Relaxed point defects in Hf3Si21N32 (P-6)

Each is one defect in a periodic cell, named by the atoms that it adds and removes. Nearby atoms may have rearranged, and its site needn't be the most stable one. Unless it was free, the lattice is the bulk crystal's, which may come from another functional.

Hf in place of one N atom (Hf10N95Si63, charge +4, atomic moments summing to 0.8 μB), loosely relaxed in r2SCAN:
168
Lattice="0 0 -8.8307 7.6932 -13.325 0 -7.6932 -13.325 0" pbc="T T T"
Si 0.051 -23.961 -8.823
N 2.356 -22.265 -8.824
N -0.304 -22.239 -8.823
Si -1.851 -21.591 -8.818
Si 1.063 -21.156 -8.823
N -1.707 -19.771 -8.818
Hf -4.012 -19.675 -8.804
N 2.491 -18.187 -8.823
N -5.016 -17.679 -8.815
Si 4.147 -17.548 -8.821
Si -3.416 -16.897 -8.819
N 3.982 -15.825 -8.822
N -0.964 -15.432 -8.824
N -3.708 -15.24 -8.823
Si 2.388 -15.147 -8.822
Si -5.397 -14.723 -8.822
Si 5.276 -14.646 -8.821
Si -2.279 -14.23 -8.825
N 2.683 -13.455 -8.82
N -5.418 -13.014 -8.824
N 6.224 -11.451 -8.823
N -1.699 -10.88 -8.826
N 2.511 -9.225 -8.809
Hf 0.985 -7.627 -8.829
N -0.943 -6.477 -8.809
N -0.911 -2.195 -8.821
N 1.093 -20.207 -7.358
Si 1.584 -18.522 -7.35
N -0.012 -17.757 -7.358
N -2.797 -17.707 -7.381
Si -0.147 -15.998 -7.35
N 1.518 -15.527 -7.355
N -6.168 -15.279 -7.36
N 5.28 -13.699 -7.352
N -2.257 -13.279 -7.35
Si 2.636 -12.533 -7.352
N 1.188 -11.635 -7.359
N 3.866 -11.308 -7.36
N 4.838 -8.519 -7.384
N 2.121 -6.477 -7.402
N 0.159 -4.339 -7.36
N 0.848 -24.404 -7.343
Si -1.385 -18.785 -7.318
Si -5.442 -12.103 -7.342
Si 5.459 -11.97 -7.349
Si -2.445 -11.527 -7.346
N -4.095 -11.04 -7.348
Si 3.432 -9.652 -7.347
Si -4.536 -9.371 -7.345
N -3.052 -8.538 -7.337
Si -1.144 -5.488 -7.341
N -2.714 -4.74 -7.349
Si 1.807 -4.743 -7.292
Si -0.095 -2.612 -7.35
Si 0.023 -23.927 -5.876
N 2.329 -22.262 -5.885
N -0.37 -22.21 -5.896
Si -1.932 -21.478 -5.864
Si 1.017 -21.157 -5.882
N -1.619 -19.737 -5.871
N 2.489 -18.188 -5.879
N -5.107 -17.57 -5.854
Si 4.148 -17.553 -5.873
Si -3.487 -17.015 -5.859
N 3.981 -15.828 -5.88
N -0.934 -15.417 -5.885
N -3.69 -15.302 -5.899
Si 2.385 -15.149 -5.88
Si -5.369 -14.764 -5.878
Si 5.276 -14.646 -5.879
Si -2.287 -14.266 -5.882
N 2.683 -13.456 -5.885
N -5.397 -13.038 -5.879
N 6.221 -11.462 -5.877
N -1.668 -10.88 -5.888
Hf 0.47 -10.609 -5.851
N 2.535 -9.289 -5.877
Hf -1.767 -8.451 -5.861
N -0.908 -6.46 -5.891
N -0.907 -2.182 -5.883
Hf 1.245 -7.587 -5.848
N 0.02 -8.852 -4.471
N 0.841 -24.397 -4.406
N 1.11 -20.218 -4.41
Si -1.44 -18.769 -4.404
Si 1.572 -18.53 -4.408
N -0.015 -17.767 -4.406
N -2.724 -17.585 -4.402
Si -0.155 -16.016 -4.408
N 1.516 -15.528 -4.409
N -6.179 -15.242 -4.405
N 5.28 -13.704 -4.406
N -2.277 -13.289 -4.413
Si 2.621 -12.549 -4.408
Si -5.442 -12.102 -4.408
Si 5.447 -11.972 -4.406
N 1.133 -11.707 -4.398
Si -2.445 -11.531 -4.417
N 3.847 -11.328 -4.407
N -4.094 -11.025 -4.415
Si 3.465 -9.653 -4.403
Si -4.535 -9.349 -4.414
N 4.888 -8.613 -4.405
N -3.056 -8.485 -4.411
N 1.834 -6.449 -4.376
Si -1.108 -5.478 -4.406
N -2.704 -4.752 -4.408
Si 1.804 -4.751 -4.396
N 0.149 -4.301 -4.405
Si -0.092 -2.594 -4.405
Si 0.021 -23.926 -2.938
N 2.32 -22.266 -2.947
N -0.374 -22.209 -2.919
Si -1.937 -21.478 -2.943
Si 1.013 -21.156 -2.939
N -1.621 -19.738 -2.935
N 2.49 -18.19 -2.936
N -5.105 -17.574 -2.938
Si 4.15 -17.557 -2.94
Si -3.485 -17.015 -2.945
N 3.982 -15.832 -2.935
N -0.934 -15.415 -2.931
N -3.69 -15.301 -2.918
Si 2.386 -15.154 -2.938
Si -5.369 -14.762 -2.934
Si 5.275 -14.647 -2.933
Si -2.287 -14.264 -2.94
N 2.69 -13.462 -2.936
N -5.393 -13.035 -2.934
N 6.215 -11.46 -2.933
N -1.686 -10.888 -2.946
Hf 0.422 -10.574 -2.936
N 2.541 -9.294 -2.93
Hf -1.723 -8.44 -2.942
Hf 1.215 -7.639 -2.902
N -0.913 -6.45 -2.924
N -0.907 -2.182 -2.927
N 0.849 -24.4 -1.472
N 1.095 -20.209 -1.46
Si -1.387 -18.784 -1.489
Si 1.584 -18.524 -1.466
N -0.011 -17.758 -1.457
Si -0.147 -15.998 -1.466
N 1.519 -15.525 -1.461
N -6.169 -15.279 -1.453
N 5.276 -13.699 -1.46
N -2.264 -13.278 -1.469
Si 2.627 -12.549 -1.465
Si -5.44 -12.098 -1.473
Si 5.45 -11.969 -1.462
N 1.142 -11.703 -1.484
Si -2.45 -11.529 -1.48
N -4.095 -11.027 -1.472
Si 3.43 -9.653 -1.453
Si -4.551 -9.36 -1.482
N -3.092 -8.473 -1.518
Si -1.143 -5.489 -1.464
N -2.712 -4.743 -1.46
Si 1.806 -4.744 -1.503
Si -0.095 -2.613 -1.461
N -2.793 -17.702 -1.425
N 3.849 -11.313 -1.449
N -0.04 -8.883 -1.426
N 4.837 -8.525 -1.421
N 2.107 -6.489 -1.383
N 0.158 -4.34 -1.446
Hf 0.425 -10.646 -0.026
Hf -1.855 -8.504 -0.038

Hf in place of one N atom (Hf10N95Si63, charge +6, atomic moments summing to 0.5 μB), loosely relaxed in r2SCAN:
168
Lattice="0 0 -8.8307 7.6932 -13.325 0 -7.6932 -13.325 0" pbc="T T T"
Si 0.045 -23.975 -8.818
N 2.342 -22.274 -8.791
N -0.317 -22.247 -8.819
Si -1.849 -21.585 -8.819
Si 1.055 -21.162 -8.808
N 2.476 -18.188 -8.815
Si 4.128 -17.53 -8.818
N 3.958 -15.809 -8.824
N -0.99 -15.453 -8.82
N -3.722 -15.245 -8.824
Si 2.368 -15.129 -8.811
Si -5.415 -14.752 -8.825
Si 5.263 -14.645 -8.815
Si -2.291 -14.236 -8.812
N 2.653 -13.433 -8.797
N -5.448 -13.045 -8.819
N 6.208 -11.441 -8.821
N -1.699 -10.887 -8.817
N 2.51 -9.201 -8.801
Hf 0.986 -7.595 -8.793
N -0.952 -6.5 -8.793
N -0.924 -2.202 -8.812
N 2.357 -6.512 -7.549
N 4.966 -18.024 -7.36
N -2.785 -17.672 -7.403
N -6.157 -15.351 -7.354
N 4.854 -8.524 -7.354
Si 1.834 -4.785 -7.383
N 0.183 -4.396 -7.373
Si -0.102 -2.657 -7.353
N 0.854 -24.422 -7.347
N 1.061 -20.209 -7.342
Si -1.413 -18.774 -7.349
Si 1.576 -18.523 -7.343
N -0.029 -17.774 -7.349
Si -0.168 -16.007 -7.345
N 1.492 -15.526 -7.348
N 5.276 -13.697 -7.346
N -2.263 -13.288 -7.339
Si 2.608 -12.507 -7.334
Si -5.431 -12.118 -7.345
Si 5.456 -11.974 -7.346
Si -2.418 -11.528 -7.315
N 1.223 -11.512 -7.287
N 3.865 -11.306 -7.348
N -4.081 -11.058 -7.337
Si 3.424 -9.669 -7.35
Si -4.513 -9.387 -7.327
N -3.029 -8.552 -7.283
Si -1.185 -5.494 -7.323
Si 0.051 -23.973 -5.874
N 2.353 -22.271 -5.873
N -0.303 -22.241 -5.882
Si -1.826 -21.561 -5.884
Si 1.069 -21.16 -5.872
N -1.801 -19.759 -5.885
N 2.478 -18.192 -5.874
N -5.016 -17.781 -5.898
Si 4.135 -17.537 -5.872
Si -3.462 -16.996 -5.883
N 3.956 -15.812 -5.879
N -0.967 -15.443 -5.877
N -3.714 -15.311 -5.893
Si 2.361 -15.138 -5.874
Si -5.39 -14.768 -5.88
Si 5.27 -14.657 -5.883
Si -2.299 -14.268 -5.873
N 2.632 -13.437 -5.876
N -5.415 -13.052 -5.878
N 6.217 -11.446 -5.875
N -1.617 -10.875 -5.876
N 2.628 -9.122 -5.869
N -1.081 -6.405 -5.878
N -0.918 -2.217 -5.891
Hf 0.538 -10.398 -5.801
Hf -1.742 -8.357 -5.802
Hf 3.304 -6.988 -5.76
N 1.964 -6.495 -4.452
N 0.844 -24.416 -4.395
N 1.081 -20.219 -4.406
Si -1.437 -18.761 -4.401
Si 1.571 -18.529 -4.404
N 4.96 -18.032 -4.39
N -0.027 -17.776 -4.418
N -2.755 -17.624 -4.413
Si -0.168 -16.014 -4.404
N 1.495 -15.523 -4.401
N -6.174 -15.305 -4.418
N 5.277 -13.708 -4.413
N -2.294 -13.299 -4.405
Si 2.599 -12.531 -4.407
Si -5.437 -12.118 -4.402
Si 5.453 -11.986 -4.409
N 1.157 -11.601 -4.424
Si -2.437 -11.531 -4.423
N 3.853 -11.329 -4.414
N -4.094 -11.036 -4.415
Si 3.444 -9.687 -4.393
Si -4.538 -9.364 -4.398
N -3.085 -8.452 -4.395
N 4.828 -8.506 -4.449
Si -1.17 -5.477 -4.42
Si 1.771 -4.786 -4.421
N 0.138 -4.336 -4.417
Si -0.109 -2.621 -4.409
N -0.139 -8.942 -4.29
Hf 1.127 -7.701 -3.134
N -5.129 -17.622 -2.966
Si -3.515 -17.036 -2.955
Si 0.012 -23.941 -2.936
N 2.3 -22.28 -2.933
N -0.403 -22.216 -2.93
Si -1.939 -21.456 -2.937
Si 1.001 -21.163 -2.932
N -1.632 -19.731 -2.942
N 2.474 -18.189 -2.93
Si 4.128 -17.537 -2.93
N 3.957 -15.813 -2.923
N -0.96 -15.434 -2.928
N -3.705 -15.33 -2.915
Si 2.366 -15.135 -2.932
Si -5.386 -14.788 -2.937
Si 5.26 -14.645 -2.934
Si -2.307 -14.275 -2.933
N 2.659 -13.437 -2.935
N -5.413 -13.064 -2.935
N 6.197 -11.452 -2.934
N -1.744 -10.918 -2.911
Hf 0.322 -10.639 -2.916
N 2.542 -9.269 -2.939
Hf -1.808 -8.423 -2.919
N -0.945 -6.455 -2.932
N -0.922 -2.183 -2.938
N 0.835 -24.408 -1.47
N 1.062 -20.212 -1.451
Si -1.343 -18.78 -1.502
Si 1.586 -18.526 -1.458
N 4.952 -18.069 -1.453
N -0.003 -17.744 -1.457
Si -0.155 -15.983 -1.462
N 1.5 -15.498 -1.454
N -6.186 -15.312 -1.459
N 5.264 -13.694 -1.458
N -2.286 -13.298 -1.458
Si 2.619 -12.542 -1.451
Si -5.468 -12.13 -1.469
Si 5.437 -11.966 -1.46
N 1.122 -11.717 -1.45
Si -2.489 -11.555 -1.453
N -4.131 -11.055 -1.45
Si 3.391 -9.647 -1.454
Si -4.595 -9.396 -1.455
N -3.139 -8.5 -1.45
Si -1.183 -5.502 -1.462
Si 1.725 -4.731 -1.546
N 0.098 -4.335 -1.454
Si -0.131 -2.606 -1.463
N -2.824 -17.771 -1.432
N 3.837 -11.297 -1.447
N -0.009 -8.87 -1.36
N 4.79 -8.457 -1.419
N 1.924 -6.522 -1.448
Hf -3.988 -19.66 -0.329
N -5.021 -17.693 -0.072
N -1.717 -19.771 -0.011
Si -3.425 -16.891 -0.009
Hf 0.425 -10.658 -0.014
Hf -1.887 -8.531 -0.015

Hf in place of one N atom (Hf10N95Si63, charge -2, atomic moments summing to 0.7 μB), loosely relaxed in r2SCAN:
168
Lattice="0 0 -8.8307 7.6932 -13.325 0 -7.6932 -13.325 0" pbc="T T T"
N 2.36 -22.278 -8.814
Si 1.082 -21.152 -8.828
N -5.093 -17.519 -8.817
Si 4.181 -17.539 -8.826
Si -3.483 -16.971 -8.825
N -3.678 -15.239 -8.818
Hf 1.21 -7.739 -8.808
N -0.955 -6.416 -8.814
N 1.325 -11.774 -7.478
N 0.88 -24.387 -7.365
N -2.708 -21.932 -7.38
N 1.173 -20.199 -7.357
Si -1.451 -18.754 -7.365
Si 1.595 -18.512 -7.361
N 0.003 -17.755 -7.365
N -2.699 -17.528 -7.355
Si -0.147 -16.016 -7.384
N 1.52 -15.488 -7.391
N -6.192 -15.175 -7.367
N 5.296 -13.676 -7.366
Si 2.788 -12.526 -7.443
Si -5.373 -12.054 -7.364
Si 5.53 -11.941 -7.37
Si -2.307 -11.402 -7.38
N 3.966 -11.291 -7.376
Si 3.525 -9.608 -7.385
N 1.839 -6.44 -7.384
Si -1.082 -5.466 -7.354
Si 1.831 -4.781 -7.36
N -2.691 -4.705 -7.355
N 0.171 -4.27 -7.362
Si -0.076 -2.588 -7.368
N -2.157 -13.271 -7.343
N -4.027 -11.013 -7.35
Si -4.451 -9.329 -7.349
N -3.008 -8.495 -7.339
Hf -0.077 -12.568 -6.251
Hf 0.545 -10.113 -6.112
Si 0.074 -23.895 -5.894
N 2.366 -22.272 -5.882
N -0.305 -22.184 -5.894
Si -1.889 -21.474 -5.902
Si 1.084 -21.152 -5.886
N -1.604 -19.713 -5.891
N 2.506 -18.146 -5.889
N -5.108 -17.551 -5.878
Si 4.184 -17.536 -5.886
Si -3.5 -17.008 -5.886
N 4.004 -15.805 -5.899
N -0.907 -15.371 -5.9
N -3.722 -15.281 -5.897
Si 2.414 -15.141 -5.914
Si -5.389 -14.725 -5.893
Si 5.304 -14.623 -5.894
Si -2.345 -14.286 -5.892
N 2.681 -13.453 -5.939
N -5.363 -12.998 -5.893
N 6.281 -11.456 -5.888
N 2.691 -9.216 -5.915
N -0.938 -6.367 -5.869
N -0.89 -2.147 -5.892
N -1.678 -10.948 -5.804
Hf -1.724 -8.352 -5.811
Hf 1.279 -7.532 -5.832
N 1.042 -11.746 -4.601
Si 2.569 -12.481 -4.474
N 3.853 -11.314 -4.455
N -0.035 -8.766 -4.457
N 0.855 -24.389 -4.419
N 1.17 -20.196 -4.416
Si -1.452 -18.749 -4.419
Si 1.594 -18.507 -4.416
N -0.001 -17.753 -4.422
N -2.708 -17.532 -4.413
Si -0.142 -16.011 -4.424
N 1.531 -15.517 -4.447
N -6.187 -15.182 -4.418
N 5.302 -13.678 -4.43
N -2.233 -13.292 -4.437
Si -5.428 -12.072 -4.417
Si 5.452 -11.939 -4.431
Si -2.461 -11.495 -4.393
N -4.102 -11.01 -4.399
Si 3.512 -9.607 -4.447
Si -4.483 -9.312 -4.395
N 4.974 -8.617 -4.423
N -3.062 -8.454 -4.352
Si -1.084 -5.447 -4.392
Si 1.849 -4.77 -4.385
N -2.689 -4.689 -4.407
N 0.184 -4.272 -4.403
Si -0.072 -2.59 -4.417
N 1.924 -6.427 -4.312
Hf 0.447 -10.547 -3.075
Si 0.05 -23.893 -2.955
N -0.317 -22.179 -2.952
Si -1.895 -21.469 -2.954
N 3.994 -15.792 -2.952
N -0.897 -15.379 -2.957
N -3.682 -15.253 -2.952
Si 2.404 -15.104 -2.977
Si 5.299 -14.617 -2.956
N 2.697 -13.426 -3.011
N -5.384 -13.008 -2.951
N 6.245 -11.44 -2.963
N -1.675 -10.912 -2.958
N 2.596 -9.304 -2.981
N 2.334 -22.273 -2.935
Si 1.068 -21.144 -2.942
N -1.603 -19.708 -2.947
N 2.506 -18.149 -2.944
N -5.099 -17.514 -2.914
Si 4.177 -17.524 -2.937
Si -3.485 -16.978 -2.935
Si -5.361 -14.735 -2.945
Si -2.27 -14.249 -2.946
Hf -1.643 -8.421 -2.906
Hf 1.201 -7.655 -2.884
N -0.938 -6.387 -2.924
N -0.895 -2.152 -2.949
N 1.136 -11.697 -1.58
N 0.851 -24.391 -1.488
N 1.17 -20.196 -1.468
Si -1.447 -18.742 -1.475
Si 1.594 -18.507 -1.473
N 0.005 -17.746 -1.477
N -2.698 -17.521 -1.466
Si -0.133 -15.998 -1.49
N 1.538 -15.506 -1.503
N -6.184 -15.176 -1.471
N 5.324 -13.68 -1.49
N -2.264 -13.272 -1.486
Si 2.6 -12.49 -1.532
Si -5.426 -12.068 -1.486
Si 5.473 -11.945 -1.487
Si -2.46 -11.496 -1.516
N 3.886 -11.32 -1.501
N -4.106 -11.002 -1.51
Si 3.5 -9.632 -1.502
Si -4.481 -9.305 -1.47
N 4.961 -8.619 -1.495
N -3.069 -8.427 -1.465
Si -1.082 -5.463 -1.451
N -2.688 -4.694 -1.467
N 0.18 -4.277 -1.457
Si -0.07 -2.59 -1.473
N -0.008 -8.887 -1.443
N 1.855 -6.459 -1.413
Si 1.845 -4.796 -1.447
N 2.798 -13.462 -0.084
N -1.769 -10.845 -0.103
Si 0.077 -23.895 -0.011
N -0.307 -22.184 -0.015
Si -1.891 -21.472 -0.022
N -1.6 -19.711 -0.01
N 2.506 -18.152 0
N 4 -15.813 -0.001
N -0.895 -15.372 -0.019
Si 2.417 -15.121 -0.042
Si -5.361 -14.719 -0.003
Si 5.287 -14.619 -0.017
Si -2.265 -14.233 -0.017
N -5.363 -12.99 -0.006
N 6.289 -11.463 -0.021
Hf 0.355 -10.636 -0.008
N 2.661 -9.289 -0.03
Hf -1.705 -8.44 -0.021
N -0.898 -2.142 -0.005

Si in place of one N atom (Hf9N95Si64, charge +1), loosely relaxed in r2SCAN:
168
Lattice="0 0 -8.8307 7.6932 -13.325 0 -7.6932 -13.325 0" pbc="T T T"
Si -0.025 -23.883 -8.829
N 4.006 -15.832 -8.828
N -3.677 -15.272 -8.824
Si 2.408 -15.162 -8.829
Si 5.297 -14.649 -8.829
N 2.699 -13.472 -8.829
Hf -1.656 -8.413 -8.812
Si -4.031 -10.999 -7.963
N 1.119 -20.192 -7.357
Si -1.444 -18.765 -7.357
Si 1.591 -18.51 -7.359
N 0.003 -17.776 -7.359
N -2.7 -17.555 -7.359
Si -0.127 -16.036 -7.355
N 1.545 -15.549 -7.356
N 5.3 -13.702 -7.356
N -2.02 -13.419 -7.351
Si 2.633 -12.555 -7.352
Si -5.723 -12.229 -7.378
Si 5.457 -11.972 -7.353
Si -2.052 -11.699 -7.393
N 3.865 -11.338 -7.357
Si 3.501 -9.652 -7.352
Si -4.435 -8.905 -7.401
N 0 -8.861 -7.352
N 4.924 -8.626 -7.355
N -2.987 -8.036 -7.353
N 1.877 -6.44 -7.354
Si -1.086 -5.475 -7.36
N -2.676 -4.727 -7.361
Si 1.847 -4.747 -7.355
N 0.177 -4.301 -7.36
Si -0.077 -2.609 -7.354
N 0.697 -24.405 -7.346
N -6.162 -15.267 -7.344
N 1.17 -11.702 -7.342
Si -0.022 -23.895 -5.866
N -0.342 -22.187 -5.879
N 2.393 -22.166 -5.898
Si -1.925 -21.473 -5.883
Si 1.024 -21.13 -5.885
N -1.619 -19.731 -5.886
N 2.517 -18.187 -5.889
N -5.076 -17.559 -5.881
Si 4.181 -17.558 -5.89
Si -3.457 -16.998 -5.886
N 4.005 -15.83 -5.887
N -0.879 -15.452 -5.865
N -3.667 -15.27 -5.893
Si 2.406 -15.163 -5.882
Si -5.348 -14.782 -5.88
Si 5.294 -14.647 -5.883
Si -2.215 -14.32 -5.871
N 2.697 -13.473 -5.878
N -5.49 -13.047 -5.875
N 6.205 -11.462 -5.863
N -1.592 -10.953 -5.878
Hf 0.512 -10.562 -5.874
N 2.582 -9.307 -5.883
Hf -1.681 -8.374 -5.892
Hf 1.274 -7.6 -5.884
N -0.885 -6.415 -5.872
N -0.885 -2.161 -5.882
N -4.08 -11.036 -4.493
N 0.851 -24.361 -4.417
N 1.15 -20.214 -4.41
Si -1.445 -18.769 -4.412
Si 1.598 -18.526 -4.414
N 0.009 -17.788 -4.405
N -2.692 -17.548 -4.415
Si -0.123 -16.047 -4.403
N 1.549 -15.559 -4.41
N -6.16 -15.214 -4.401
N 5.291 -13.707 -4.41
N -2.242 -13.312 -4.421
Si 2.623 -12.548 -4.407
Si -5.456 -12.08 -4.43
Si 5.448 -11.979 -4.401
N 1.163 -11.691 -4.398
Si -2.417 -11.566 -4.443
N 3.861 -11.341 -4.401
Si 3.496 -9.657 -4.41
Si -4.476 -9.333 -4.446
N 0.004 -8.873 -4.401
N 4.931 -8.636 -4.413
N -2.991 -8.538 -4.423
N 1.86 -6.452 -4.411
Si -1.072 -5.451 -4.411
Si 1.853 -4.76 -4.412
N -2.677 -4.731 -4.418
N 0.191 -4.281 -4.409
Si -0.063 -2.588 -4.409
Si 1.049 -21.154 -2.952
Si 0.028 -23.901 -2.942
N 2.388 -22.277 -2.948
N -0.33 -22.198 -2.944
Si -1.916 -21.479 -2.944
N -1.627 -19.735 -2.945
N 2.522 -18.186 -2.948
N -5.068 -17.573 -2.947
Si 4.182 -17.559 -2.945
Si -3.459 -16.999 -2.944
N 4.007 -15.835 -2.94
N -0.887 -15.403 -2.942
N -3.672 -15.272 -2.942
Si 2.411 -15.168 -2.941
Si -5.338 -14.75 -2.942
Si 5.291 -14.651 -2.941
Si -2.253 -14.281 -2.946
N 2.704 -13.479 -2.944
N -5.359 -12.982 -2.929
N 6.252 -11.479 -2.938
N -1.722 -10.943 -2.945
Hf 0.416 -10.606 -2.935
N 2.589 -9.308 -2.942
Hf -1.692 -8.403 -2.947
Hf 1.278 -7.639 -2.945
N -0.928 -6.421 -2.946
N -0.889 -2.16 -2.944
N 0.855 -24.344 -1.456
N 1.095 -20.18 -1.512
Si -1.442 -18.767 -1.477
Si 1.588 -18.508 -1.487
N 0.001 -17.771 -1.481
N -2.698 -17.553 -1.471
Si -0.126 -16.035 -1.478
N 1.549 -15.555 -1.471
N -6.156 -15.276 -1.505
N 5.291 -13.707 -1.47
N -2.237 -13.319 -1.458
Si 2.643 -12.554 -1.477
Si 5.456 -11.979 -1.475
N 1.191 -11.693 -1.495
N 3.873 -11.339 -1.478
Si 3.502 -9.655 -1.479
Si -4.5 -9.26 -1.451
N 0.02 -8.853 -1.482
N -2.974 -8.578 -1.453
N 4.928 -8.63 -1.474
N 1.871 -6.446 -1.483
Si -1.079 -5.465 -1.475
Si 1.85 -4.752 -1.479
N -2.68 -4.737 -1.47
N 0.181 -4.296 -1.475
Si -0.073 -2.605 -1.48
Si -5.521 -12.135 -1.431
Si -2.319 -11.58 -1.442
N -4.075 -11.046 -1.072
N -1.445 -10.959 -0.063
N -0.358 -22.178 -0.005
N 2.361 -22.046 -0.049
Si -1.939 -21.469 0
Si 0.97 -21.077 -0.027
N -1.614 -19.729 0
N 2.511 -18.189 -0.006
Si 4.177 -17.56 -0.001
N -5.084 -17.55 -0.002
Si -3.458 -17.003 0.001
N -0.882 -15.447 -0.012
Si -5.374 -14.837 -0.011
Si -2.224 -14.328 0
N -5.639 -13.134 -0.036
N 6.213 -11.463 -0.011
Hf 0.615 -10.544 -0.008
N 2.592 -9.297 0
Hf 1.277 -7.579 -0.006
N -0.888 -6.431 -0.013
N -0.88 -2.162 -0.002

Si in place of one N atom (Hf9N95Si64, charge +3), loosely relaxed in r2SCAN:
168
Lattice="0 0 -8.8307 7.6932 -13.325 0 -7.6932 -13.325 0" pbc="T T T"
N -0.312 -22.19 -8.827
Si -1.892 -21.474 -8.815
N -1.617 -19.719 -8.824
N -3.667 -15.23 -8.815
N 6.216 -11.439 -8.821
N -1.646 -10.873 -8.823
N 2.535 -9.253 -8.766
Hf 0.447 -10.455 -8.585
N 0.857 -24.387 -7.362
N 1.17 -20.202 -7.379
Si -1.449 -18.76 -7.357
Si 1.595 -18.516 -7.377
N -0.002 -17.758 -7.354
N -2.687 -17.515 -7.357
Si -0.138 -16.031 -7.392
N 1.522 -15.501 -7.37
N -6.188 -15.192 -7.374
N 5.211 -13.669 -7.357
Si 2.58 -12.569 -7.415
Si -5.427 -12.074 -7.364
N 0.931 -12.064 -7.416
Si 5.418 -11.936 -7.359
Si -2.424 -11.5 -7.375
N -4.062 -11.025 -7.36
Si -4.452 -9.331 -7.391
N -2.927 -8.577 -7.378
N 1.833 -6.39 -7.42
Si -1.088 -5.465 -7.378
N -2.689 -4.731 -7.374
Si 1.824 -4.692 -7.385
N 0.153 -4.261 -7.37
Si -0.093 -2.561 -7.376
N -2.119 -13.284 -7.319
N 3.775 -11.319 -7.335
Si 3.496 -9.602 -7.339
N 4.941 -8.629 -7.333
Hf -1.552 -8.667 -5.954
Si 0.04 -23.906 -5.895
N -0.303 -22.19 -5.89
N 2.414 -22.232 -5.925
Si -1.877 -21.473 -5.872
Si 1.082 -21.145 -5.91
N -1.618 -19.721 -5.885
N 2.499 -18.133 -5.905
N -5.103 -17.545 -5.902
Si 4.173 -17.544 -5.909
Si -3.487 -17.018 -5.893
N 3.998 -15.801 -5.898
N -3.737 -15.292 -5.889
N -0.832 -15.234 -5.897
Si 2.4 -15.199 -5.887
Si -5.406 -14.729 -5.894
Si 5.293 -14.618 -5.895
Si -2.393 -14.303 -5.884
N 2.461 -13.447 -5.863
N -5.358 -13.005 -5.893
Hf 0.012 -12.896 -5.938
N 6.215 -11.433 -5.897
N -1.552 -11.073 -5.901
Hf 1.25 -7.42 -5.873
N -0.872 -6.491 -5.924
N -0.896 -2.123 -5.896
N 2.593 -9.256 -5.817
Si 0.944 -10.096 -5.74
N 1.102 -11.522 -4.653
N -2.907 -8.611 -4.552
Si -4.449 -9.335 -4.465
N 0.162 -8.91 -4.527
Si -1.092 -5.471 -4.455
N 0.856 -24.387 -4.426
N 1.168 -20.2 -4.44
Si -1.453 -18.764 -4.413
Si 1.593 -18.514 -4.433
N -0.007 -17.76 -4.432
N -2.689 -17.515 -4.425
Si -0.152 -16.037 -4.396
N 1.5 -15.496 -4.422
N -6.188 -15.196 -4.414
N 5.222 -13.666 -4.43
N -2.134 -13.287 -4.446
Si 2.616 -12.44 -4.423
Si -5.423 -12.074 -4.422
Si 5.467 -11.942 -4.415
Si -2.415 -11.506 -4.417
N 3.866 -11.284 -4.414
N -4.055 -11.027 -4.436
N 4.968 -8.602 -4.391
N 1.911 -6.398 -4.404
N -2.685 -4.71 -4.442
Si 1.839 -4.697 -4.414
N 0.163 -4.278 -4.438
Si -0.088 -2.576 -4.422
Si 3.554 -9.588 -4.344
N 2.404 -22.244 -3.002
Si 1.08 -21.145 -2.97
N 2.504 -18.148 -2.966
N -5.079 -17.51 -2.952
Si 4.16 -17.514 -2.969
N 3.967 -15.77 -2.966
N -3.672 -15.233 -2.959
Si 5.281 -14.613 -2.953
N 2.534 -13.361 -2.965
N -5.358 -12.989 -2.95
N -1.627 -10.922 -2.956
Hf -1.669 -8.404 -3.011
N -0.907 -6.42 -2.981
N -0.906 -2.13 -2.956
Si 0.05 -23.903 -2.946
N -0.307 -22.188 -2.937
Si -1.882 -21.466 -2.911
N -1.614 -19.715 -2.935
Si -3.456 -16.96 -2.947
N -0.895 -15.383 -2.944
Si 2.371 -15.094 -2.95
Si -5.357 -14.716 -2.948
Si -2.251 -14.255 -2.925
N 6.24 -11.446 -2.945
Hf 0.455 -10.544 -2.852
N 2.592 -9.286 -2.911
Hf 1.27 -7.617 -2.944
N -3.023 -8.444 -1.61
N 0.865 -24.379 -1.472
N 1.179 -20.209 -1.495
Si -1.45 -18.752 -1.466
Si 1.595 -18.516 -1.491
N 0.004 -17.763 -1.475
N -2.693 -17.516 -1.474
Si -0.137 -16.026 -1.479
N 1.527 -15.516 -1.487
N -6.172 -15.18 -1.478
N 5.256 -13.67 -1.488
N -2.217 -13.265 -1.467
Si 2.585 -12.467 -1.452
Si -5.404 -12.061 -1.476
Si 5.452 -11.941 -1.473
Si -2.393 -11.506 -1.468
N 3.859 -11.298 -1.452
N -4.044 -11.001 -1.484
Si -4.479 -9.324 -1.519
N -0.008 -8.866 -1.525
N 1.87 -6.41 -1.518
Si -1.083 -5.425 -1.515
N -2.686 -4.698 -1.504
Si 1.849 -4.706 -1.485
N 0.179 -4.251 -1.491
Si -0.078 -2.549 -1.48
Si 3.484 -9.616 -1.423
N 4.933 -8.616 -1.444
N 1.169 -11.549 -1.335
Hf -1.769 -8.345 -0.106
Hf 1.208 -7.526 -0.057
Si 0.038 -23.908 -0.001
N 2.412 -22.236 -0.029
Si 1.079 -21.148 -0.02
N 2.507 -18.156 -0.017
N -5.08 -17.512 -0.012
Si 4.174 -17.546 -0.021
Si -3.457 -16.959 -0.003
N 3.993 -15.819 -0.007
N -0.891 -15.39 -0.01
Si 2.403 -15.155 -0.028
Si -5.353 -14.716 -0.008
Si 5.263 -14.614 -0.013
Si -2.239 -14.259 -0.016
N 2.714 -13.467 -0.04
N -5.355 -12.989 -0.005
N -0.915 -6.397 -0.039
N -0.908 -2.112 -0.011
